Relaxed structures from a DFT study of interstitial H in amorphous InGaZnO4 (cooled at 270 K/ps)

They can include metastable forms and reference structures, such as a clean host or a free molecule. Learned potentials proposed many of the starting structures, and made any amorphous part.

A periodic cell (Ga24HIn24O96Zn24, charge -1), relaxed in r2SCAN:
169
Lattice="12.9061 0 0 0 12.9061 0 0 0 12.9061" pbc="T T T"
Zn 2.802 3.103 0.145
O 2.612 7.157 0.212
Zn 5.576 3.061 0.359
Zn 6.41 7.409 0.403
O 4.222 1.617 0.569
O 6.259 12.188 0.632
O 9.948 4.195 0.839
H 0.362 8.023 0.799
Ga 10.56 10.428 0.767
O 12.056 5.773 0.855
O 11.278 12.099 0.869
O 7.35 2.796 1.133
In 1.188 5.988 1.133
Zn 10.45 2.341 1.31
O 8.807 10.549 1.328
In 7.974 4.776 1.528
Zn 0.817 2.244 1.658
In 3.243 8.515 1.661
O 11.233 9.021 1.67
O 1.54 10.077 1.651
O 1.819 4.058 1.779
O 5.058 7.444 1.767
O 9.535 0.886 2.24
O 4.005 12.22 2.158
Zn 10.971 5.191 2.335
O 8.162 7.504 2.34
Ga 4.178 1.265 2.426
Zn 7.701 1.332 2.407
In 1.912 12.043 2.438
O 12.03 1.841 2.458
Ga 8.231 9.313 2.536
Ga 11.178 0.048 2.612
Zn 5.945 11.851 2.568
O 2.207 1.251 2.667
In 0.085 8.916 2.822
O 1.569 7.402 2.873
O 6.545 10.055 2.956
O 4.321 3.053 3.067
O 12.725 11.895 3.067
O 5.934 0.811 3.243
O 6.568 5.221 3.222
O 9.189 4.994 3.306
Ga 5.121 6.433 3.274
Ga 2.836 4.135 3.38
O 3.735 8.924 3.741
O 12.198 4.804 3.77
O 3.569 5.763 3.948
Ga 7.845 6.577 3.917
O 11.662 7.589 3.895
Zn 5.95 3.497 3.967
O 9.367 9.772 3.987
O 7.736 2.507 4.056
Ga 5.502 9.176 4.188
O 6.167 7.474 4.476
O 1.767 3.337 4.607
Ga 9.05 3.652 4.646
O 2.115 12.2 4.556
O 10.607 12.431 4.616
Zn 2.015 1.406 4.726
In 12.549 3.02 4.765
Ga 10.285 8.385 4.798
Ga 12.36 6.216 4.891
In 2.443 7.687 4.888
O 7.577 12.251 4.856
O 0.791 9.298 4.96
Ga 9.169 11.314 5.029
In 12.857 12.131 5.107
Ga 6.876 1.162 5.223
O 10.527 2.739 5.173
O 9.051 7.102 5.168
O 0.163 1.189 5.674
O 5.335 10.285 5.669
O 5.807 2.788 5.784
O 1.08 6.323 5.774
Zn 10.094 1.037 5.899
In 3.667 12.062 5.859
O 8.368 4.626 6.053
O 5.495 0.123 6.191
O 11.027 9.177 6.314
O 11.319 6.152 6.412
Ga 6.696 11.421 6.407
O 2.773 1.133 6.586
O 8.174 1.432 6.604
Ga 12.857 9.609 6.572
O 8.433 10.588 6.612
Ga 9.508 5.917 6.718
Zn 4.487 1.92 6.799
O 0.235 3.607 6.837
O 3.274 7.877 6.949
Zn 6.724 3.994 7.029
O 12.773 11.399 7.02
Ga 1.308 5.06 7.104
O 5.848 5.686 7.154
O 2.907 10.832 7.24
O 10.161 12.829 7.522
In 4.534 9.534 7.635
O 2.999 4.712 7.663
O 8.863 7.315 7.748
In 1.144 1.781 7.814
Zn 7.057 6.886 7.915
In 9.591 9.335 7.896
Zn 11.981 7.1 7.967
O 5.919 11.043 8.094
Ga 8.688 0.759 8.245
In 4.255 6.36 8.247
O 0.383 8.748 8.165
Zn 11.765 3.856 8.265
O 10.059 4.809 8.385
O 0.18 5.588 8.569
Zn 2.193 8.4 8.647
O 12.131 1.903 8.679
O 4.463 2.305 8.664
O 5.626 8.072 8.657
In 11.863 12.597 8.685
O 7.118 3.565 8.928
Zn 2.303 11.374 8.971
Ga 3.428 3.698 9.201
O 10.898 8.055 9.202
O 7.249 0.202 9.265
Ga 8.918 3.694 9.284
O 10.93 10.75 9.303
O 1.182 12.853 9.267
O 9.433 1.955 9.43
O 1.801 2.961 9.566
O 3.255 9.795 9.577
O 8.453 9.504 9.66
O 2.737 6.891 9.755
Ga 6.035 11.749 9.764
In 6 1.769 9.858
O 7.598 6.491 9.931
Zn 9.542 6.843 9.916
O 4.601 4.915 10.041
In 12.345 9.402 10.156
In 0.873 6.162 10.407
Zn 11.078 2.036 10.529
In 6.827 8.393 10.49
O 4.91 0.022 10.7
Ga 9.652 10.433 10.66
O 11.746 0.18 10.863
O 11.755 3.872 10.943
In 6.704 4.874 10.889
O 5.973 10.369 10.959
O 8.889 4.173 11.098
Zn 0.704 3.343 11.163
O 0.109 7.813 11.239
Zn 4.175 9.22 11.169
O 0.769 10.718 11.223
In 0.834 0.125 11.418
O 6.508 2.803 11.519
O 5.131 7.559 11.566
O 8.864 11.773 11.579
O 10.314 6.522 11.686
In 3.715 6.013 11.768
O 1.639 4.954 11.864
O 10.79 9.651 11.935
Ga 10.487 4.738 12.014
Zn 8.298 2.522 12.225
O 10.047 1.837 12.344
Zn 10.303 12.867 12.281
O 1.149 2.024 12.539
O 7.563 8.696 12.468
Ga 1.802 10.446 12.703
In 7.352 10.735 12.671
O 3.581 9.963 12.844
In 4.344 12.489 12.765
O 4.223 4.332 12.869
O 6.922 5.569 12.885
In 11.597 7.684 12.857
O 2.154 12.309 12.886

A periodic cell (Ga24HIn24O96Zn24, charge -1), relaxed in HSE06:
169
Lattice="12.9061 0 0 0 12.9061 0 0 0 12.9061" pbc="T T T"
H 0.401 9.797 0.065
Zn 2.822 3.065 0.154
O 2.529 7.186 0.235
Zn 5.559 3.036 0.333
Zn 6.414 7.368 0.383
O 4.224 1.573 0.556
O 6.215 12.064 0.617
O 10.036 4.234 0.833
Ga 10.663 10.375 0.785
O 11.275 12.069 0.894
O 12.132 6.084 0.995
O 7.359 2.771 1.104
In 1.252 5.919 1.209
Zn 10.442 2.326 1.278
O 8.897 10.43 1.319
In 7.988 4.729 1.503
O 11.546 8.973 1.527
Zn 0.826 2.157 1.645
O 5.022 7.426 1.709
In 3.229 8.556 1.656
O 1.827 3.993 1.791
O 1.745 9.996 2.107
O 3.981 12.195 2.124
O 9.526 0.871 2.225
Zn 10.989 5.268 2.331
O 8.216 7.497 2.335
Ga 4.173 1.215 2.407
Zn 7.697 1.32 2.412
O 12.016 1.798 2.371
Ga 11.177 0.05 2.599
Ga 8.23 9.296 2.571
Zn 5.911 11.803 2.554
In 1.929 11.963 2.573
O 2.2 1.178 2.666
O 1.503 7.306 2.877
In 0.176 8.947 2.982
O 6.553 10.023 2.998
O 4.302 2.986 3.085
O 12.694 11.889 3.132
O 5.935 0.771 3.219
O 6.553 5.206 3.162
Ga 5.109 6.457 3.244
O 9.171 4.97 3.277
Ga 2.844 4.089 3.391
O 12.165 4.831 3.798
O 3.828 8.695 3.783
Zn 5.939 3.497 3.944
O 3.589 5.71 3.928
Ga 7.867 6.538 3.875
O 11.664 7.653 3.936
O 9.379 9.774 4.008
O 7.722 2.493 4.056
Ga 5.544 9.123 4.254
O 6.227 7.418 4.446
O 1.728 3.331 4.594
Ga 9.039 3.638 4.63
O 10.566 12.445 4.645
Zn 1.97 1.413 4.727
O 2.075 12.239 4.664
In 12.537 3.101 4.873
Ga 12.375 6.258 4.892
In 2.477 7.608 4.922
Ga 10.272 8.393 4.851
O 7.545 12.232 4.882
O 10.519 2.734 5.143
O 9.071 7.065 5.141
O 0.86 9.194 5.061
Ga 9.147 11.318 5.052
Ga 6.844 1.143 5.224
In 12.78 12.201 5.152
O 0.125 1.24 5.713
O 5.367 10.202 5.724
O 5.809 2.786 5.769
O 1.085 6.296 5.797
Zn 10.068 1.053 5.914
In 3.559 12.162 6.047
O 8.4 4.601 6.063
O 5.446 0.112 6.186
O 11.331 6.143 6.418
O 11.042 9.162 6.354
Ga 6.665 11.402 6.411
O 2.753 1.229 6.6
O 8.149 1.393 6.606
Ga 12.885 9.602 6.605
O 8.434 10.588 6.631
Ga 9.519 5.919 6.697
Zn 4.479 1.984 6.812
O 0.23 3.653 6.903
Zn 6.721 4.002 7.013
O 3.297 7.846 6.989
O 12.748 11.387 7.018
Ga 1.3 5.099 7.183
O 5.841 5.682 7.168
O 2.866 10.815 7.315
O 10.173 12.853 7.548
O 2.995 4.742 7.707
O 8.874 7.319 7.723
In 4.539 9.534 7.665
In 1.119 1.833 7.843
Zn 7.061 6.891 7.902
In 9.593 9.345 7.912
Zn 11.985 7.115 7.957
O 5.902 11.065 8.101
Ga 8.67 0.736 8.249
O 0.406 8.712 8.179
In 4.278 6.369 8.287
Zn 11.773 3.901 8.396
O 10.028 4.849 8.445
O 0.175 5.622 8.648
O 12.098 1.941 8.703
O 4.444 2.321 8.686
O 5.658 8.061 8.661
Zn 2.23 8.391 8.669
In 11.876 12.603 8.693
O 7.086 3.543 8.911
O 1.183 0.072 9.147
Zn 2.175 11.255 9.066
Ga 3.423 3.72 9.231
O 10.904 8.057 9.209
O 7.246 0.188 9.29
Ga 8.874 3.676 9.256
O 10.912 10.757 9.301
O 9.401 1.953 9.414
O 1.795 2.998 9.601
O 3.39 9.711 9.552
O 8.454 9.496 9.659
Zn 9.553 6.752 9.805
O 2.727 6.874 9.81
Ga 6.035 11.722 9.784
In 5.963 1.725 9.855
O 7.591 6.458 9.919
O 4.591 4.93 10.073
In 12.355 9.41 10.111
Zn 11.043 1.991 10.51
In 0.868 6.236 10.474
In 6.846 8.364 10.487
O 0.991 10.751 10.632
Ga 9.648 10.43 10.651
O 4.911 12.897 10.711
O 11.796 0.165 10.87
O 11.722 3.838 10.926
In 6.675 4.858 10.875
O 6.019 10.343 10.972
O 8.826 4.109 11.084
Zn 0.687 3.397 11.185
Zn 4.219 9.216 11.2
In 0.919 0.262 11.264
O 0.067 7.857 11.323
O 6.464 2.785 11.491
O 10.3 6.436 11.608
O 5.14 7.526 11.577
O 8.885 11.756 11.602
In 3.689 6.037 11.812
Ga 10.402 4.659 11.943
O 1.58 4.995 11.914
O 10.786 9.642 11.918
Zn 8.248 2.446 12.183
O 10.014 1.811 12.323
Zn 10.348 12.843 12.293
Ga 1.68 10.431 12.43
O 1.174 2.042 12.51
O 7.575 8.658 12.455
In 7.404 10.689 12.68
O 2.122 12.26 12.665
In 11.458 7.681 12.751
O 3.462 9.984 12.792
In 4.296 12.402 12.757
O 4.204 4.336 12.873
O 6.949 5.529 12.869

A periodic cell (Ga24HIn24O96Zn24, charge -1), relaxed in r2SCAN:
169
Lattice="12.9061 0 0 0 12.9061 0 0 0 12.9061" pbc="T T T"
O 2.183 12.325 0.01
Zn 2.85 2.985 0.162
O 2.599 7.186 0.254
Zn 6.052 7.217 0.254
H 8.635 7.443 0.297
Zn 5.621 3.363 0.376
O 4.348 1.675 0.59
O 10.252 4.123 0.694
O 9.304 6.822 0.684
O 6.297 12.098 0.66
Ga 10.573 10.303 0.803
O 11.213 11.996 0.908
O 7.427 2.964 1.123
O 12.201 6.065 1.073
Zn 10.488 2.266 1.238
In 1.295 5.941 1.21
In 8.256 4.963 1.33
O 8.825 10.242 1.379
O 11.608 8.997 1.48
O 1.561 10.082 1.639
Zn 0.84 2.229 1.691
In 3.208 8.554 1.701
O 1.856 4.009 1.83
O 5.055 7.528 1.84
O 9.521 0.844 2.174
O 4.052 12.271 2.177
O 12.054 1.681 2.332
Zn 11.116 5.158 2.319
Ga 4.258 1.334 2.439
Zn 7.743 1.465 2.363
In 1.963 12.062 2.441
Zn 5.999 11.905 2.608
Ga 11.158 12.889 2.618
O 2.281 1.284 2.689
Ga 8.19 9.194 2.746
O 1.524 7.497 2.87
O 4.428 3.159 3.033
In 0.117 9.108 2.983
O 6.541 10.119 3.049
O 9.377 4.899 3.146
O 12.738 11.734 3.088
O 5.995 0.867 3.241
O 6.711 5.44 3.179
Ga 5.124 6.463 3.32
Ga 2.882 4.123 3.429
O 12.332 4.834 3.808
Ga 7.755 7.016 3.804
O 3.654 9.013 3.775
Zn 6.094 3.64 3.901
O 3.543 5.809 3.934
O 7.782 2.558 4.039
O 11.696 7.709 3.955
O 9.498 9.853 4.038
Ga 5.41 9.272 4.217
Ga 9.126 3.71 4.55
O 6.037 7.566 4.576
O 2.121 12.215 4.564
O 10.633 12.489 4.602
Zn 2.043 1.413 4.739
O 1.841 3.347 4.686
Ga 12.385 6.287 4.884
In 2.434 7.706 4.926
Ga 10.299 8.417 4.89
O 7.595 12.276 4.894
In 12.615 3.131 4.954
O 10.579 2.759 5.124
O 9.062 7.079 5.097
O 0.839 9.335 5.071
Ga 9.198 11.368 5.093
In 12.863 12.171 5.106
Ga 6.877 1.202 5.182
O 0.204 1.222 5.676
O 5.807 2.831 5.705
O 5.274 10.349 5.716
Zn 10.102 1.106 5.908
O 1.066 6.372 5.853
In 3.651 12.077 5.918
O 8.438 4.564 6.044
O 5.5 0.156 6.188
O 11.314 6.177 6.391
O 11.063 9.149 6.425
Ga 6.679 11.448 6.43
O 2.797 1.136 6.604
O 8.157 1.474 6.59
Ga 9.506 5.914 6.643
O 8.409 10.566 6.623
Ga 12.891 9.649 6.668
Zn 4.515 1.953 6.759
O 0.24 3.637 6.985
Zn 6.754 3.984 6.976
O 3.249 7.886 7.006
O 12.765 11.445 7.024
Ga 1.255 5.141 7.24
O 5.853 5.665 7.158
O 2.872 10.844 7.289
O 10.116 12.772 7.457
O 2.978 4.738 7.646
O 8.873 7.306 7.701
In 4.502 9.545 7.681
In 1.156 1.73 7.84
Zn 7.063 6.88 7.88
Zn 11.957 7.187 7.921
In 9.57 9.338 7.943
O 5.902 11.048 8.127
Ga 8.652 0.716 8.191
In 4.236 6.362 8.232
O 0.368 8.81 8.28
O 10.04 4.839 8.439
Zn 11.806 3.846 8.504
O 12.112 1.764 8.603
O 4.484 2.3 8.636
O 5.626 8.044 8.647
O 0.084 5.662 8.655
In 11.832 12.541 8.665
Zn 2.156 8.344 8.755
O 7.088 3.555 8.906
Zn 2.287 11.339 9.043
Ga 3.432 3.691 9.144
Ga 8.885 3.652 9.238
O 10.883 8.059 9.25
O 7.267 0.17 9.287
O 9.425 1.928 9.337
O 10.875 10.737 9.35
O 1.198 12.842 9.305
O 1.833 2.929 9.553
O 8.362 9.547 9.643
O 3.26 9.754 9.606
Zn 9.658 6.576 9.713
O 2.49 6.78 9.805
Ga 6.095 11.689 9.821
In 5.97 1.713 9.872
O 7.671 6.459 9.935
O 4.566 4.946 9.973
In 12.278 9.41 10.31
Zn 11.013 1.819 10.47
In 6.827 8.324 10.471
In 0.421 6.277 10.602
O 11.809 3.593 10.717
Ga 9.559 10.445 10.67
O 4.946 12.872 10.735
In 6.633 4.852 10.789
O 11.719 0.051 10.908
O 6.002 10.293 11.007
O 8.882 4.138 11.068
Zn 0.793 3.331 11.151
O 11.012 6.154 11.201
Zn 4.192 9.233 11.2
O 0.79 10.753 11.227
In 0.828 0.119 11.433
O 6.453 2.807 11.504
O 5.025 7.479 11.457
In 3.462 6.014 11.621
O 0.098 8.009 11.632
O 8.767 11.705 11.681
Ga 10.574 4.48 11.812
O 1.414 5.03 11.905
O 10.609 9.545 11.94
Zn 8.228 2.499 12.221
O 9.957 1.761 12.269
Zn 10.229 12.797 12.357
O 1.177 2.008 12.544
O 7.431 8.484 12.529
O 4.076 4.362 12.745
Ga 1.825 10.462 12.702
In 7.33 10.554 12.787
In 4.396 12.52 12.814
O 6.735 5.412 12.858
In 11.24 7.523 12.863
O 3.601 9.967 12.864

A periodic cell (Ga24HIn24O96Zn24, charge -1), relaxed in HSE06:
169
Lattice="12.9061 0 0 0 12.9061 0 0 0 12.9061" pbc="T T T"
Zn 2.86 2.996 0.164
O 2.6 7.143 0.265
Zn 6.051 7.212 0.25
H 8.639 7.443 0.296
Zn 5.634 3.381 0.354
O 4.362 1.696 0.603
O 6.268 12.065 0.639
O 10.252 4.129 0.674
O 9.305 6.83 0.688
Ga 10.559 10.287 0.812
O 11.183 11.978 0.917
O 7.438 2.974 1.114
O 12.206 6.074 1.088
Zn 10.482 2.264 1.211
In 1.29 5.914 1.19
In 8.27 4.964 1.318
O 8.809 10.221 1.375
O 11.614 8.993 1.481
Zn 0.852 2.207 1.677
In 3.2 8.524 1.696
O 1.553 10.106 1.667
O 1.866 4.005 1.825
O 5.046 7.511 1.838
O 9.524 0.856 2.18
O 4.039 12.287 2.165
O 12.049 1.691 2.279
Zn 11.12 5.147 2.325
Ga 4.259 1.337 2.446
Zn 7.747 1.484 2.37
In 1.973 12.056 2.486
Ga 11.164 0.004 2.6
Zn 5.975 11.897 2.587
O 2.283 1.274 2.696
Ga 8.166 9.197 2.753
O 1.532 7.481 2.858
In 0.128 9.058 2.97
O 4.415 3.149 3.061
O 9.371 4.871 3.128
O 6.523 10.12 3.064
O 12.747 11.82 3.096
O 5.997 0.861 3.235
O 6.701 5.44 3.192
Ga 5.118 6.464 3.325
Ga 2.876 4.123 3.434
O 12.311 4.834 3.837
Ga 7.74 7.01 3.81
O 3.652 8.981 3.772
Zn 6.087 3.636 3.917
O 3.542 5.804 3.935
O 11.693 7.71 3.964
O 9.475 9.845 4.047
O 7.777 2.555 4.051
Ga 5.4 9.265 4.228
Ga 9.128 3.703 4.548
O 6.029 7.564 4.578
O 2.122 12.219 4.589
O 10.617 12.481 4.611
Zn 2.029 1.423 4.748
O 1.818 3.352 4.674
Ga 12.382 6.294 4.895
In 2.431 7.702 4.927
Ga 10.29 8.416 4.888
O 7.585 12.269 4.913
In 12.607 3.149 4.991
O 10.58 2.754 5.122
O 9.067 7.067 5.082
O 0.83 9.311 5.06
Ga 9.188 11.361 5.097
In 12.839 12.203 5.108
Ga 6.873 1.195 5.187
O 0.2 1.239 5.679
O 5.813 2.82 5.719
O 5.271 10.334 5.729
Zn 10.089 1.097 5.903
O 1.069 6.373 5.852
In 3.64 12.089 5.938
O 8.457 4.561 6.046
O 5.482 0.147 6.178
O 11.315 6.191 6.398
O 11.054 9.148 6.422
Ga 6.673 11.438 6.429
O 2.788 1.147 6.619
O 8.157 1.45 6.59
Ga 9.51 5.921 6.639
O 8.412 10.569 6.635
Ga 12.88 9.651 6.653
Zn 4.523 1.937 6.777
O 0.246 3.649 7.004
Zn 6.758 3.999 6.971
O 3.257 7.89 7.01
O 12.753 11.445 7.003
Ga 1.256 5.154 7.25
O 5.859 5.678 7.161
O 2.89 10.846 7.294
O 10.125 12.78 7.481
O 2.978 4.76 7.654
O 8.872 7.312 7.685
In 4.506 9.551 7.689
In 1.161 1.736 7.853
Zn 7.062 6.898 7.891
Zn 11.96 7.199 7.93
In 9.569 9.333 7.942
O 5.897 11.061 8.128
Ga 8.66 0.72 8.196
In 4.245 6.371 8.221
O 0.367 8.825 8.272
O 10.043 4.847 8.443
Zn 11.812 3.854 8.522
O 12.132 1.75 8.602
O 4.501 2.317 8.646
O 0.094 5.681 8.663
O 5.62 8.054 8.652
Zn 2.157 8.343 8.744
In 11.837 12.537 8.666
O 7.097 3.567 8.903
Zn 2.295 11.336 9.04
Ga 3.443 3.706 9.137
Ga 8.888 3.663 9.233
O 7.271 0.182 9.29
O 9.433 1.946 9.32
O 10.877 8.072 9.25
O 1.202 12.832 9.309
O 10.889 10.737 9.367
O 1.851 2.933 9.541
O 8.371 9.53 9.644
O 3.259 9.751 9.605
Zn 9.66 6.582 9.714
O 2.488 6.787 9.815
Ga 6.099 11.699 9.82
In 5.983 1.721 9.866
O 7.666 6.468 9.936
O 4.574 4.964 9.957
In 12.276 9.409 10.32
Zn 11.01 1.816 10.467
In 6.823 8.328 10.473
In 0.44 6.284 10.603
O 11.811 3.59 10.712
Ga 9.567 10.418 10.672
O 4.966 12.892 10.735
In 6.633 4.862 10.777
O 11.738 0.059 10.906
O 6.003 10.297 10.994
Zn 0.799 3.32 11.142
O 8.888 4.145 11.057
O 11.012 6.157 11.207
Zn 4.19 9.231 11.203
O 0.768 10.743 11.264
In 0.84 0.101 11.423
O 6.46 2.822 11.482
O 5.028 7.474 11.452
In 3.465 6.019 11.611
O 0.085 8 11.621
O 8.776 11.676 11.681
Ga 10.577 4.484 11.797
O 1.406 5.023 11.893
O 10.607 9.528 11.95
Zn 8.234 2.52 12.213
O 9.948 1.746 12.255
Zn 10.239 12.784 12.344
O 1.2 1.992 12.524
O 7.421 8.489 12.518
O 4.082 4.363 12.703
Ga 1.827 10.467 12.724
O 6.753 5.407 12.848
In 7.332 10.55 12.774
In 4.404 12.577 12.803
In 11.245 7.515 12.867
O 3.559 9.882 12.88
O 2.236 12.318 12.857
